Relaxed crystal structures

Cr3TeBr7 (P3m1), relaxed in r2SCAN+rVV10:
{"group": "P3m1", "cell": {"a": 7.395, "c": 6.19}, "sites": [["Cr", "3d", 0.1669, 0.8331, 0], ["Te", "1a", 0, 0, 0.2582], ["Br", "1b", "1/3", "2/3", 0.7487], ["Br", "3d", 0.4935, 0.5065, 0.2248], ["Br", "3d", 0.8388, 0.1612, 0.7752]]}

CuCr2Te4 (Fd-3m), relaxed in r2SCAN+rVV10:
{"group": "Fd-3m", "origin": 2, "cell": {"a": 11.14}, "sites": [["Cu", "8a", 0.125, 0.125, 0.125], ["Cr", "16d", 0.5, 0.5, 0.5], ["Te", "32e", 0.2562, 0.2562, 0.2562]]}

CrTeI (Imma), relaxed in r2SCAN+rVV10:
{"group": "Imma", "cell": {"a": 7.935, "b": 7.892, "c": 11.144}, "sites": [["Cr", "4a", 0, 0, 0], ["Cr", "4d", 0.25, 0.25, 0.75], ["Te", "8i", 0.2404, 0.25, 0.9947], ["I", "8h", 0, 0.9963, 0.2473]]}

CuCr2Te3Br (Ima2), relaxed in r2SCAN+rVV10:
{"group": "Ima2", "cell": {"a": 7.88, "b": 11.068, "c": 7.915}, "sites": [["Cu", "4b", 0.25, 0.3718, 0], ["Cr", "4a", 0, 0, -0.0137], ["Cr", "4b", 0.25, 0.7519, 0.2333], ["Br", "4b", 0.25, 0.9955, 0.222], ["Te", "4b", 0.25, 0.9901, 0.7529], ["Te", "8c", 0.9857, 0.2456, -0.0167]]}
